Relaxed structures from a DFT study of the reaction O-H* + SiMe3(NMe2) → O-SiMe2(NMe2)* + CH4 (first ligand exchange) on amorphous SiO2 with 4.1 OH per nm²

They can include metastable forms and reference structures, such as a clean host or a free molecule. Learned potentials proposed many of the starting structures, and made any amorphous part.

A slab (C5H27NO60Si30), relaxed in r2SCAN+rVV10 with the first 34 atoms held:
123
Lattice="12.0481 0 0 -0.1842 12.0409 0 0 0 30" pbc="T T F"
H 6.495 8.504 6
H 1.397 2.37 6.221
H 5.891 4.253 6.189
H 11.44 11.547 6.235
O 0.269 11.591 6.618
O 0.771 2.226 6.933
O 8.161 3.645 7.092
H 10.633 4.226 7.212
Si 6.606 3.958 7.436
Si 6.571 8.685 7.449
Si 0.771 0.764 7.654
O 7.192 10.182 7.744
H 2.94 4.14 7.884
Si 9.444 3.98 8.027
O 5.941 2.668 8.148
O 7.549 7.546 8.092
O 5.076 8.57 8.086
O 2.237 0.405 8.21
O 6.488 5.182 8.481
O 9.145 0.083 8.704
O 11.695 0.874 8.784
O 9.067 5.368 8.81
O 3.884 10.753 8.875
O 9.703 2.679 8.951
Si 7.654 6.183 8.968
Si 7.948 10.878 9.001
Si 3.326 0.06 9.346
Si 10.2 1.178 9.301
Si 4.285 9.267 9.312
O 8.806 9.659 9.647
O 2.968 8.441 9.835
O 6.863 11.426 10.101
O 5.329 9.28 10.562
O 2.308 11.819 10.685
Si 3.017 4.298 9.327
O 3.04 5.895 9.444
O 4.474 1.16 9.66
Si 5.364 2.512 9.666
O 4.378 3.738 9.992
O 1.796 3.614 10.148
O 7.322 6.421 10.536
Si 2.857 7.015 10.56
O 6.536 2.623 10.795
O 10.347 1.098 10.904
O 1.405 6.77 11.241
Si 9.193 9.476 11.217
O 10.675 10.011 11.501
O 11.729 3.273 11.562
O 4.134 7.027 11.575
Si 1.298 3.318 11.663
O 9 7.963 11.718
Si 7.101 11.493 11.705
O 9.041 3.179 11.792
Si 10.451 2.359 11.926
Si 4.963 8.398 11.91
O 7.956 0.864 12.044
Si 7.602 2.438 12.004
Si 7.66 7.077 11.968
Si 2.008 0.286 12.138
O 8.171 10.361 12.106
O 1.959 1.921 12.193
O 0.33 11.797 12.377
O 6.406 7.985 12.499
O 1.697 4.578 12.639
Si 1.17 6.128 12.716
O 5.858 11.325 12.726
O 3.974 9.259 12.848
Si 11.416 10.591 12.814
O 7.956 6.033 13.159
O 11.714 6.16 13.318
O 2.764 11.625 13.263
O 10.72 1.821 13.419
O 0.212 9.332 13.371
O 7.082 2.776 13.5
O 1.962 7.198 13.667
O 10.352 11.239 13.877
Si 3.367 10.277 13.951
Si 1.164 8.459 14.353
Si 5.942 11.283 14.378
Si 10.262 0.696 14.484
H 7.995 10.384 14.473
Si 8.3 6.391 14.72
O 9.74 7.149 14.748
O 8.713 1.004 14.811
H 1.339 2.757 14.809
Si 11.237 6.559 14.849
O 6.191 0.742 14.942
Si 7.33 1.882 14.859
H 2.959 2.061 14.886
O 2.28 9.496 14.875
O 7.122 10.276 14.869
O 4.563 10.68 14.941
H 3.135 5.643 15.06
H 4.488 4.525 15.193
H 7.015 8.196 15.173
O 7.152 7.271 15.419
O 0.18 7.74 15.421
C 2.115 2.402 15.491
O 8.485 5.011 15.571
O 11.136 0.776 15.846
H 9.412 4.872 15.846
C 3.704 5.034 15.762
O 11.239 5.268 15.81
H 1.719 1.532 16.019
H 7.572 3.703 16.06
O 7.212 2.797 16.164
H 0.064 4.951 16.294
H 10.823 1.391 16.512
H 4.207 5.708 16.461
Si 2.688 3.748 16.639
N 1.21 4.53 17.296
H 1.993 6.487 17.361
H 4.63 2.633 17.638
H 0.321 2.655 17.66
C 3.689 3.022 18.037
C 1.444 5.799 18.002
C 0.424 3.626 18.148
H 11.474 4.043 18.315
H 0.486 6.263 18.251
H 3.176 2.199 18.538
H 3.947 3.772 18.79
H 2.007 5.654 18.932
H 0.895 3.468 19.125

A slab (C5H27NO60Si30), relaxed in r2SCAN+rVV10 with the first 34 atoms held:
123
Lattice="12.0481 0 0 -0.1842 12.0409 0 0 0 30" pbc="T T F"
H 6.495 8.504 6
H 1.397 2.37 6.221
H 5.891 4.253 6.189
H 11.44 11.547 6.235
O 0.269 11.591 6.618
O 0.771 2.226 6.933
O 8.161 3.645 7.092
H 10.633 4.226 7.212
Si 6.606 3.958 7.436
Si 6.571 8.685 7.449
Si 0.771 0.764 7.654
O 7.192 10.182 7.744
H 2.94 4.14 7.884
Si 9.444 3.98 8.027
O 5.941 2.668 8.148
O 7.549 7.546 8.092
O 5.076 8.57 8.086
O 2.237 0.405 8.21
O 6.488 5.182 8.481
O 9.145 0.083 8.704
O 11.695 0.874 8.784
O 9.067 5.368 8.81
O 3.884 10.753 8.875
O 9.703 2.679 8.951
Si 7.654 6.183 8.968
Si 7.948 10.878 9.001
Si 3.326 0.06 9.346
Si 10.2 1.178 9.301
Si 4.285 9.267 9.312
O 8.806 9.659 9.647
O 2.968 8.441 9.835
O 6.863 11.426 10.101
O 5.329 9.28 10.562
O 2.308 11.819 10.685
Si 3.016 4.3 9.327
O 3.049 5.896 9.447
O 4.473 1.159 9.656
Si 5.36 2.511 9.661
O 4.374 3.735 9.993
O 1.791 3.624 10.148
O 7.309 6.459 10.518
Si 2.863 7.018 10.561
O 6.535 2.617 10.779
O 10.34 1.095 10.903
O 1.408 6.783 11.236
Si 9.175 9.482 11.225
O 11.719 3.276 11.548
O 10.648 10.032 11.515
O 4.131 7.033 11.586
Si 1.286 3.323 11.66
O 8.999 7.97 11.746
Si 7.082 11.504 11.708
O 9.032 3.175 11.758
Si 10.442 2.363 11.92
Si 4.976 8.396 11.921
Si 7.596 2.446 11.991
Si 7.672 7.063 11.963
Si 1.993 0.291 12.131
O 7.945 0.87 12.063
O 8.135 10.353 12.11
O 1.956 1.929 12.192
O 0.305 11.827 12.354
O 6.405 7.931 12.53
O 1.672 4.588 12.64
Si 1.145 6.139 12.701
O 5.828 11.352 12.717
Si 11.393 10.63 12.818
O 4.003 9.254 12.88
O 7.995 5.902 13.024
O 11.675 6.202 13.264
O 2.728 11.606 13.256
O 10.726 1.823 13.406
O 0.21 9.38 13.368
O 7.048 2.826 13.467
O 1.92 7.193 13.688
O 10.333 11.273 13.886
Si 3.361 10.281 13.961
H 7.907 10.304 14.335
Si 1.127 8.476 14.35
Si 5.924 11.348 14.375
Si 10.238 0.734 14.494
Si 8.597 5.617 14.498
O 9.301 4.16 14.597
O 8.702 1.089 14.835
Si 7.319 1.959 14.843
H 1.561 2.698 14.818
H 3.395 5.481 14.764
O 6.168 0.821 14.909
H 4.759 4.372 14.942
Si 11.304 6.465 14.859
O 9.706 6.743 14.893
O 2.278 9.479 14.879
O 7.124 10.399 14.886
O 4.536 10.752 14.944
H 3.119 1.875 14.959
H 10.172 4.157 15.034
H 6.537 6.028 15.314
O 0.093 7.774 15.392
C 2.313 2.348 15.527
C 3.999 4.936 15.491
O 7.363 5.608 15.568
O 11.631 5.144 15.71
O 11.125 0.828 15.848
H 1.854 1.572 16.143
O 7.135 2.872 16.15
H 7.243 3.833 16.062
H 4.505 5.667 16.129
H 0.484 4.946 16.221
H 10.769 1.384 16.544
Si 3.009 3.746 16.533
H 2.427 6.585 17.003
N 1.617 4.65 17.211
H 4.962 2.626 17.505
H 0.648 2.873 17.8
C 1.927 5.978 17.756
C 4.07 3.101 17.922
H 0.999 6.486 18.033
C 0.853 3.869 18.196
H 11.946 4.364 18.396
H 3.548 2.356 18.526
H 4.41 3.9 18.586
H 2.565 5.922 18.646
H 1.393 3.763 19.143

A slab (C5H27NO60Si30), relaxed in r2SCAN+rVV10 with the first 34 atoms held:
123
Lattice="12.0481 0 0 -0.1842 12.0409 0 0 0 30" pbc="T T F"
H 6.495 8.504 6
H 1.397 2.37 6.221
H 5.891 4.253 6.189
H 11.44 11.547 6.235
O 0.269 11.591 6.618
O 0.771 2.226 6.933
O 8.161 3.645 7.092
H 10.633 4.226 7.212
Si 6.606 3.958 7.436
Si 6.571 8.685 7.449
Si 0.771 0.764 7.654
O 7.192 10.182 7.744
H 2.94 4.14 7.884
Si 9.444 3.98 8.027
O 5.941 2.668 8.148
O 7.549 7.546 8.092
O 5.076 8.57 8.086
O 2.237 0.405 8.21
O 6.488 5.182 8.481
O 9.145 0.083 8.704
O 11.695 0.874 8.784
O 9.067 5.368 8.81
O 3.884 10.753 8.875
O 9.703 2.679 8.951
Si 7.654 6.183 8.968
Si 7.948 10.878 9.001
Si 3.326 0.06 9.346
Si 10.2 1.178 9.301
Si 4.285 9.267 9.312
O 8.806 9.659 9.647
O 2.968 8.441 9.835
O 6.863 11.426 10.101
O 5.329 9.28 10.562
O 2.308 11.819 10.685
Si 3.015 4.298 9.33
O 3.007 5.894 9.461
O 4.47 1.166 9.661
Si 5.367 2.516 9.672
O 4.384 3.749 9.987
O 1.807 3.6 10.159
O 7.321 6.416 10.537
Si 2.849 7.021 10.575
O 6.525 2.626 10.819
O 10.353 1.095 10.901
Si 9.198 9.471 11.214
O 1.409 6.786 11.291
O 11.728 3.277 11.548
O 10.686 9.994 11.488
O 4.135 7.029 11.576
Si 1.294 3.315 11.67
O 9.002 7.957 11.712
Si 7.113 11.492 11.704
O 9.045 3.182 11.776
Si 10.452 2.361 11.915
Si 4.964 8.399 11.909
O 7.976 0.862 12.022
Si 7.614 2.433 12.012
Si 7.656 7.08 11.965
Si 2.013 0.287 12.138
O 8.183 10.361 12.104
O 1.956 1.922 12.217
O 0.333 11.798 12.36
O 6.41 7.998 12.489
O 1.678 4.572 12.656
O 5.875 11.335 12.734
Si 1.176 6.126 12.761
Si 11.441 10.574 12.792
O 3.975 9.256 12.851
O 7.938 6.05 13.173
O 0.268 9.322 13.319
O 2.767 11.621 13.26
O 10.73 1.821 13.403
O 11.715 6.16 13.372
O 7.154 2.739 13.533
H 4.102 4.334 13.737
O 1.971 7.18 13.726
O 10.389 11.202 13.877
Si 3.38 10.282 13.952
H 4.451 5.955 14.338
H 5.681 4.685 14.426
Si 1.183 8.473 14.356
Si 5.968 11.278 14.385
Si 10.323 0.681 14.465
C 4.614 4.89 14.527
H 8.022 10.399 14.494
H 2.971 2.319 14.728
Si 8.234 6.478 14.728
O 9.692 7.22 14.734
O 8.761 0.889 14.795
Si 7.419 1.834 14.885
Si 11.187 6.65 14.852
O 2.293 9.51 14.885
O 7.14 10.247 14.856
O 4.582 10.681 14.936
O 6.253 0.72 14.981
H 7.026 8.352 15.131
O 7.1 7.413 15.364
O 0.141 7.816 15.415
H 3.648 0.899 15.523
H 1.656 4.429 15.507
O 8.364 5.135 15.64
O 11.279 0.933 15.746
C 3.188 1.874 15.703
O 11.099 5.402 15.893
H 7.625 3.694 16.048
H 9.27 4.978 15.957
H 2.225 1.702 16.214
O 7.43 2.746 16.192
Si 4.002 4.42 16.228
H 11.927 5.008 16.199
H 2.045 6.008 16.239
C 2.182 4.928 16.33
H 11.188 0.372 16.518
N 4.089 2.715 16.463
H 1.751 4.595 17.28
H 5 6.376 17.328
H 5.032 1.138 17.465
C 4.986 5.304 17.539
H 6.025 4.968 17.551
C 4.529 2.086 17.689
H 5.243 2.719 18.212
H 3.694 1.864 18.374
H 4.571 5.159 18.538

A slab (C5H27NO60Si30), relaxed in r2SCAN+rVV10 with the first 34 atoms held:
123
Lattice="12.0481 0 0 -0.1842 12.0409 0 0 0 30" pbc="T T F"
H 6.495 8.504 6
H 1.397 2.37 6.221
H 5.891 4.253 6.189
H 11.44 11.547 6.236
O 0.269 11.59 6.618
O 0.771 2.226 6.933
O 8.161 3.645 7.092
H 10.634 4.226 7.212
Si 6.606 3.958 7.436
Si 6.571 8.685 7.449
Si 0.771 0.764 7.654
O 7.192 10.182 7.744
H 2.94 4.14 7.884
Si 9.444 3.98 8.027
O 5.941 2.668 8.148
O 7.549 7.546 8.092
O 5.076 8.57 8.086
O 2.237 0.405 8.21
O 6.488 5.182 8.481
O 9.145 0.083 8.704
O 11.695 0.874 8.784
O 9.067 5.368 8.81
O 3.884 10.753 8.875
O 9.703 2.679 8.951
Si 7.654 6.183 8.968
Si 7.948 10.878 9
Si 3.326 0.06 9.346
Si 10.2 1.178 9.301
Si 4.285 9.267 9.312
O 8.806 9.659 9.647
O 2.968 8.441 9.835
O 6.863 11.426 10.101
O 5.329 9.28 10.562
O 2.308 11.819 10.685
Si 3.02 4.298 9.327
O 3.041 5.895 9.443
O 4.472 1.162 9.661
Si 5.366 2.512 9.668
O 4.382 3.74 9.992
O 1.803 3.613 10.153
O 7.323 6.422 10.535
Si 2.859 7.015 10.56
O 6.531 2.618 10.804
O 10.347 1.097 10.903
O 1.406 6.771 11.239
Si 9.192 9.474 11.217
O 11.727 3.274 11.548
O 10.672 10.017 11.499
O 4.134 7.026 11.576
Si 1.294 3.321 11.664
O 9.003 7.961 11.717
Si 7.102 11.49 11.707
O 9.037 3.179 11.782
Si 10.448 2.364 11.918
Si 4.965 8.396 11.91
O 7.961 0.86 12.044
Si 7.603 2.433 12.01
Si 7.663 7.075 11.969
Si 2.007 0.289 12.136
O 8.168 10.355 12.105
O 1.955 1.925 12.207
O 0.328 11.806 12.38
O 6.407 7.983 12.499
O 1.682 4.58 12.645
Si 1.161 6.134 12.714
O 5.859 11.323 12.729
O 3.972 9.257 12.846
Si 11.408 10.6 12.812
O 7.958 6.026 13.155
O 11.702 6.181 13.305
O 2.761 11.627 13.264
O 10.719 1.833 13.411
O 0.213 9.344 13.365
O 7.1 2.763 13.512
O 1.956 7.199 13.669
Si 3.367 10.276 13.947
O 10.351 11.251 13.878
Si 1.159 8.465 14.348
Si 5.945 11.277 14.382
Si 10.271 0.719 14.492
H 8.005 10.399 14.528
Si 8.296 6.373 14.721
O 8.722 0.985 14.83
H 3.152 5.366 14.831
Si 11.231 6.568 14.842
O 9.73 7.145 14.754
O 6.199 0.734 14.948
Si 7.344 1.871 14.876
O 2.277 9.502 14.872
O 7.116 10.26 14.875
O 4.561 10.68 14.939
H 1.295 2.447 15.003
H 4.482 4.227 15.023
H 2.933 1.783 15.055
H 7.012 8.173 15.181
O 7.14 7.244 15.418
O 0.166 7.755 15.413
C 3.739 4.818 15.567
O 8.488 4.99 15.561
C 2.123 2.186 15.668
H 0.011 0.928 15.805
H 9.413 4.839 15.835
O 11.255 5.271 15.793
O 11.1 0.902 15.868
H 7.571 3.688 16.083
O 7.194 2.788 16.174
H 0.087 4.946 16.237
H 4.292 5.546 16.165
H 1.822 1.391 16.357
Si 2.734 3.671 16.629
N 1.285 4.533 17.23
H 2.184 6.442 17.176
H 4.696 2.632 17.666
H 0.189 2.778 17.672
C 1.588 5.83 17.853
C 3.781 3.085 18.057
C 0.46 3.724 18.143
H 0.658 6.366 18.059
H 11.583 4.259 18.37
H 3.277 2.339 18.675
H 4.086 3.912 18.703
H 2.133 5.716 18.799
H 0.975 3.517 19.09

A slab (C4H23NO60Si30), relaxed in r2SCAN+rVV10 with the first 34 atoms held:
118
Lattice="12.0481 0 0 -0.1842 12.0409 0 0 0 30" pbc="T T F"
H 6.495 8.504 6
H 1.397 2.37 6.221
H 5.891 4.253 6.189
H 11.44 11.547 6.235
O 0.269 11.591 6.618
O 0.771 2.226 6.933
O 8.161 3.645 7.092
H 10.633 4.226 7.212
Si 6.606 3.958 7.436
Si 6.571 8.685 7.449
Si 0.771 0.764 7.654
O 7.192 10.182 7.744
H 2.94 4.14 7.884
Si 9.444 3.98 8.027
O 5.941 2.668 8.148
O 7.549 7.546 8.092
O 5.076 8.57 8.086
O 2.237 0.405 8.21
O 6.488 5.182 8.481
O 9.145 0.083 8.704
O 11.695 0.874 8.784
O 9.067 5.368 8.81
O 3.884 10.753 8.875
O 9.703 2.679 8.951
Si 7.654 6.183 8.968
Si 7.948 10.878 9.001
Si 3.326 0.06 9.346
Si 10.2 1.178 9.301
Si 4.285 9.267 9.312
O 8.806 9.659 9.647
O 2.968 8.441 9.835
O 6.863 11.426 10.101
O 5.329 9.28 10.562
O 2.308 11.819 10.685
Si 3.018 4.29 9.325
O 3.006 5.885 9.459
O 4.469 1.165 9.66
Si 5.366 2.514 9.668
O 4.387 3.748 9.989
O 1.81 3.563 10.129
O 7.318 6.416 10.535
Si 2.845 7.019 10.566
O 6.53 2.615 10.804
O 10.351 1.098 10.902
Si 9.188 9.473 11.221
O 1.393 6.789 11.258
O 11.732 3.284 11.535
O 10.666 10.002 11.539
Si 1.301 3.303 11.645
O 4.128 7.026 11.573
O 8.994 7.958 11.71
Si 7.1 11.494 11.706
O 9.038 3.187 11.763
Si 10.45 2.377 11.902
Si 4.958 8.396 11.909
O 7.965 0.862 12.047
Si 7.608 2.436 12.005
Si 7.652 7.077 11.967
Si 2.003 0.268 12.143
O 8.164 10.358 12.107
O 1.936 1.905 12.213
O 0.332 11.765 12.391
O 6.402 7.99 12.49
O 1.72 4.572 12.599
Si 1.177 6.113 12.722
O 5.852 11.334 12.722
O 3.968 9.254 12.85
Si 11.407 10.577 12.855
O 7.94 6.046 13.169
O 11.727 6.091 13.341
O 2.754 11.612 13.275
O 10.721 1.854 13.396
O 0.178 9.309 13.436
O 7.122 2.774 13.51
O 1.963 7.174 13.684
O 10.362 11.265 13.916
Si 3.36 10.261 13.961
Si 1.155 8.42 14.386
Si 5.942 11.289 14.374
Si 10.304 0.745 14.492
H 8.011 10.434 14.501
H 1.048 2.421 14.635
Si 8.265 6.456 14.725
O 9.739 7.158 14.735
O 6.226 0.742 14.943
O 8.756 1.013 14.852
Si 7.365 1.885 14.874
Si 11.21 6.505 14.855
O 2.276 9.473 14.885
O 7.128 10.283 14.858
O 4.563 10.684 14.938
H 1.976 3.853 15.1
H 7.054 8.336 15.123
O 7.147 7.405 15.371
O 0.182 7.657 15.441
C 1.541 2.92 15.467
O 8.372 5.105 15.629
O 11.245 0.946 15.775
H 2.364 2.287 15.823
O 11.075 5.217 15.808
H 9.306 4.937 15.876
H 7.519 3.741 16.049
H 11.687 4.402 15.992
O 7.238 2.808 16.169
N 0.563 3.211 16.525
Si 11.71 1.793 17.1
H 1.573 4.919 17.234
H 9.545 2.946 17.441
H 1.629 0.347 17.493
C 1.211 3.961 17.616
H 2.064 3.417 18.037
C 0.77 0.677 18.081
C 10.237 2.369 18.057
H 9.681 1.506 18.432
H 0.494 4.169 18.41
H 0.037 11.824 18.386
H 10.515 2.976 18.92
H 1.144 1.159 18.986

A slab (C4H23NO60Si30), relaxed in r2SCAN+rVV10 with the first 34 atoms held:
118
Lattice="12.0481 0 0 -0.1842 12.0409 0 0 0 30" pbc="T T F"
H 6.495 8.504 6
H 1.397 2.37 6.221
H 5.891 4.253 6.189
H 11.44 11.547 6.235
O 0.269 11.591 6.618
O 0.771 2.226 6.933
O 8.161 3.645 7.092
H 10.633 4.226 7.212
Si 6.606 3.958 7.436
Si 6.571 8.685 7.449
Si 0.771 0.764 7.654
O 7.192 10.182 7.744
H 2.94 4.14 7.884
Si 9.444 3.98 8.027
O 5.941 2.668 8.148
O 7.549 7.546 8.092
O 5.076 8.57 8.086
O 2.237 0.405 8.21
O 6.488 5.182 8.481
O 9.145 0.083 8.704
O 11.695 0.874 8.784
O 9.067 5.368 8.81
O 3.884 10.753 8.875
O 9.703 2.679 8.951
Si 7.654 6.183 8.968
Si 7.948 10.878 9.001
Si 3.326 0.06 9.346
Si 10.2 1.178 9.301
Si 4.285 9.267 9.312
O 8.806 9.659 9.647
O 2.968 8.441 9.835
O 6.863 11.426 10.101
O 5.329 9.28 10.562
O 2.308 11.819 10.685
Si 3.022 4.298 9.326
O 3.018 5.894 9.454
O 4.469 1.166 9.661
Si 5.366 2.514 9.668
O 4.39 3.75 9.988
O 1.814 3.589 10.143
O 7.318 6.415 10.535
Si 2.849 7.018 10.57
O 6.529 2.616 10.807
O 10.354 1.1 10.902
Si 9.188 9.475 11.221
O 1.404 6.77 11.272
O 11.732 3.29 11.525
O 10.666 10.005 11.538
O 4.131 7.029 11.577
Si 1.3 3.31 11.653
O 8.997 7.958 11.707
Si 7.103 11.498 11.706
O 9.04 3.191 11.755
Si 10.453 2.382 11.897
Si 4.961 8.399 11.91
O 7.97 0.865 12.043
Si 7.613 2.44 12.004
Si 7.654 7.08 11.964
Si 2.002 0.273 12.138
O 8.164 10.36 12.106
O 1.937 1.907 12.203
O 0.332 11.772 12.388
O 6.407 7.998 12.486
O 1.707 4.56 12.638
Si 1.179 6.109 12.744
O 5.855 11.346 12.725
O 3.975 9.256 12.856
Si 11.41 10.58 12.851
O 7.935 6.054 13.172
O 2.755 11.612 13.268
O 10.729 1.863 13.392
O 11.726 6.101 13.36
O 0.19 9.315 13.426
O 7.14 2.778 13.513
O 1.964 7.179 13.697
O 10.375 11.269 13.92
Si 3.366 10.267 13.96
Si 1.158 8.43 14.389
Si 5.945 11.306 14.377
Si 10.325 0.754 14.49
H 8.021 10.474 14.545
Si 8.25 6.494 14.723
O 9.728 7.192 14.719
O 8.774 1.004 14.849
H 1.606 2.831 14.787
Si 7.391 1.889 14.876
Si 11.196 6.536 14.862
O 2.279 9.484 14.887
O 7.128 10.298 14.864
O 4.563 10.703 14.937
O 6.24 0.757 14.95
H 2.233 1.205 15.076
H 7.058 8.393 15.105
O 7.134 7.458 15.348
O 0.172 7.686 15.446
C 1.853 2.105 15.564
O 8.34 5.158 15.651
O 11.244 0.972 15.786
O 11.022 5.274 15.833
H 9.275 4.993 15.894
H 7.545 3.755 16.045
H 2.681 2.51 16.15
O 7.294 2.814 16.173
H 11.491 4.438 16.205
Si 0.397 1.703 16.628
H 9.763 2.612 17.223
N 11.789 3.231 17.239
H 1.03 11.658 17.619
H 1.651 4.037 17.658
C 10.468 3.118 17.881
C 0.841 0.562 18.02
C 0.669 3.954 18.124
H 10.081 4.118 18.096
H 0.292 4.965 18.297
H 12.024 0.334 18.647
H 1.624 0.98 18.655
H 10.52 2.568 18.829
H 0.78 3.459 19.096

A slab (C4H23NO60Si30), relaxed in r2SCAN+rVV10 with the first 34 atoms held:
118
Lattice="12.0481 0 0 -0.1842 12.0409 0 0 0 30" pbc="T T F"
H 6.495 8.504 6
H 1.397 2.37 6.221
H 5.891 4.253 6.189
H 11.44 11.547 6.235
O 0.269 11.591 6.618
O 0.771 2.226 6.933
O 8.161 3.645 7.092
H 10.633 4.226 7.212
Si 6.606 3.958 7.436
Si 6.571 8.685 7.449
Si 0.771 0.764 7.654
O 7.192 10.182 7.744
H 2.94 4.14 7.884
Si 9.444 3.98 8.027
O 5.941 2.668 8.148
O 7.549 7.546 8.092
O 5.076 8.57 8.086
O 2.237 0.405 8.21
O 6.488 5.182 8.481
O 9.145 0.083 8.704
O 11.695 0.874 8.784
O 9.067 5.368 8.81
O 3.884 10.753 8.875
O 9.703 2.679 8.951
Si 7.654 6.183 8.968
Si 7.948 10.878 9.001
Si 3.326 0.06 9.346
Si 10.2 1.178 9.301
Si 4.285 9.267 9.312
O 8.806 9.659 9.647
O 2.968 8.441 9.835
O 6.863 11.426 10.101
O 5.329 9.28 10.562
O 2.308 11.819 10.685
Si 3.024 4.29 9.322
O 3.035 5.887 9.444
O 4.472 1.162 9.66
Si 5.365 2.512 9.664
O 4.39 3.746 9.991
O 1.816 3.563 10.123
O 7.337 6.417 10.541
Si 2.854 7.012 10.555
O 6.54 2.622 10.786
O 10.354 1.103 10.903
O 1.402 6.764 11.23
Si 9.175 9.498 11.224
O 11.758 3.27 11.542
O 10.642 10.062 11.516
Si 1.327 3.296 11.647
O 4.131 7.025 11.571
O 9.055 3.2 11.728
O 9.022 7.976 11.699
Si 7.084 11.508 11.711
Si 10.462 2.384 11.899
Si 4.975 8.385 11.911
O 7.966 0.874 12.039
Si 7.628 2.451 11.973
Si 7.7 7.079 11.967
Si 1.99 0.271 12.134
O 8.12 10.348 12.108
O 1.973 1.904 12.212
O 0.3 11.822 12.371
O 6.41 7.94 12.507
O 1.764 4.56 12.592
Si 1.175 6.085 12.691
O 5.822 11.399 12.727
Si 11.387 10.62 12.833
O 4.015 9.231 12.895
O 8.064 6.05 13.156
O 11.71 6.037 13.269
O 2.708 11.56 13.254
O 10.685 1.885 13.411
O 0.173 9.358 13.389
O 7.148 2.826 13.475
O 1.909 7.174 13.666
O 10.346 11.29 13.904
Si 3.326 10.233 13.966
Si 1.072 8.41 14.354
Si 5.867 11.398 14.382
Si 10.278 0.759 14.491
Si 8.412 6.468 14.702
O 8.709 0.981 14.824
Si 7.377 1.94 14.838
H 7.618 8.664 14.806
H 7.962 10.754 14.808
O 6.167 0.865 14.932
Si 11.47 6.166 14.905
O 8.367 8.059 14.911
O 2.234 9.431 14.874
O 7.061 10.43 14.917
O 4.499 10.758 14.939
H 1.633 2.627 14.998
O 9.884 6.004 15.152
H 2.153 0.958 15.282
O 0.018 7.655 15.337
H 6.457 5.79 15.549
O 0.261 5.053 15.672
O 7.394 5.621 15.677
O 11.144 0.947 15.818
C 1.815 1.875 15.769
H 7.445 3.876 15.974
O 7.389 2.911 16.11
H 11.981 4.265 16.212
H 2.645 2.225 16.387
Si 0.289 1.554 16.764
H 9.694 2.702 17.06
N 11.746 3.092 17.379
H 0.702 11.405 17.707
C 10.343 3.169 17.796
H 10.046 4.218 17.889
C 0.577 0.326 18.124
H 1.613 3.663 18.063
C 0.572 3.708 18.386
H 0.309 4.761 18.506
H 11.717 0.157 18.707
H 1.362 0.656 18.807
H 10.174 2.684 18.766
H 0.483 3.216 19.362

A slab (C4H23NO60Si30), relaxed in r2SCAN+rVV10 with the first 34 atoms held:
118
Lattice="12.0481 0 0 -0.1842 12.0409 0 0 0 30" pbc="T T F"
H 6.495 8.504 6
H 1.397 2.37 6.221
H 5.891 4.253 6.189
H 11.44 11.547 6.236
O 0.269 11.59 6.618
O 0.771 2.226 6.933
O 8.161 3.645 7.092
H 10.634 4.226 7.212
Si 6.606 3.958 7.436
Si 6.571 8.685 7.449
Si 0.771 0.764 7.654
O 7.192 10.182 7.744
H 2.94 4.14 7.884
Si 9.444 3.98 8.027
O 5.941 2.668 8.148
O 7.549 7.546 8.092
O 5.076 8.57 8.086
O 2.237 0.405 8.21
O 6.488 5.182 8.481
O 9.145 0.083 8.704
O 11.695 0.874 8.784
O 9.067 5.368 8.81
O 3.884 10.753 8.875
O 9.703 2.679 8.951
Si 7.654 6.183 8.968
Si 7.948 10.878 9
Si 3.326 0.06 9.346
Si 10.2 1.178 9.301
Si 4.285 9.267 9.312
O 8.806 9.659 9.647
O 2.968 8.441 9.835
O 6.863 11.426 10.101
O 5.329 9.28 10.562
O 2.308 11.819 10.685
Si 3.018 4.291 9.326
O 3.006 5.886 9.459
O 4.469 1.165 9.66
Si 5.365 2.514 9.668
O 4.387 3.749 9.989
O 1.811 3.564 10.131
O 7.319 6.415 10.536
Si 2.845 7.019 10.567
O 6.529 2.615 10.805
O 10.352 1.099 10.902
Si 9.188 9.473 11.221
O 1.394 6.788 11.26
O 11.731 3.286 11.533
O 10.667 10.001 11.537
Si 1.3 3.303 11.647
O 4.128 7.026 11.574
O 8.994 7.958 11.71
Si 7.101 11.494 11.706
O 9.037 3.188 11.76
Si 10.449 2.378 11.9
Si 4.958 8.396 11.909
O 7.966 0.862 12.046
Si 7.609 2.436 12.005
Si 7.653 7.077 11.967
Si 2.003 0.268 12.142
O 8.164 10.358 12.106
O 1.935 1.905 12.215
O 0.332 11.765 12.389
O 6.402 7.99 12.49
O 1.719 4.57 12.603
Si 1.177 6.112 12.725
O 5.853 11.335 12.723
O 3.969 9.254 12.851
Si 11.407 10.576 12.853
O 7.941 6.047 13.17
O 11.727 6.093 13.344
O 2.754 11.612 13.275
O 10.719 1.857 13.395
O 0.179 9.31 13.434
O 7.124 2.773 13.51
O 1.963 7.174 13.687
O 10.361 11.266 13.913
Si 3.361 10.261 13.96
Si 1.155 8.421 14.387
Si 5.942 11.291 14.375
Si 10.305 0.746 14.489
H 8.013 10.441 14.511
H 1.089 2.416 14.667
Si 8.264 6.459 14.726
O 9.739 7.161 14.736
O 6.228 0.742 14.946
O 8.758 1.011 14.852
Si 7.368 1.885 14.875
Si 11.21 6.509 14.856
O 2.278 9.472 14.884
O 7.128 10.283 14.859
O 4.563 10.685 14.938
H 1.985 3.865 15.14
H 7.054 8.342 15.122
O 7.146 7.41 15.369
O 0.18 7.662 15.443
C 1.559 2.928 15.505
O 8.371 5.11 15.633
O 11.25 0.947 15.769
O 11.073 5.221 15.811
H 2.386 2.31 15.88
H 9.306 4.943 15.877
H 11.681 4.407 15.994
H 7.525 3.741 16.051
O 7.242 2.809 16.169
N 0.556 3.209 16.544
Si 11.702 1.786 17.102
H 1.538 4.925 17.274
H 1.615 0.334 17.503
H 9.626 3.082 17.496
C 1.173 3.965 17.648
C 0.753 0.665 18.087
C 10.221 2.356 18.052
H 2.019 3.429 18.092
H 9.567 1.505 18.258
H 0.434 4.17 18.424
H 0.018 11.813 18.39
H 1.125 1.147 18.994
H 10.492 2.8 19.012
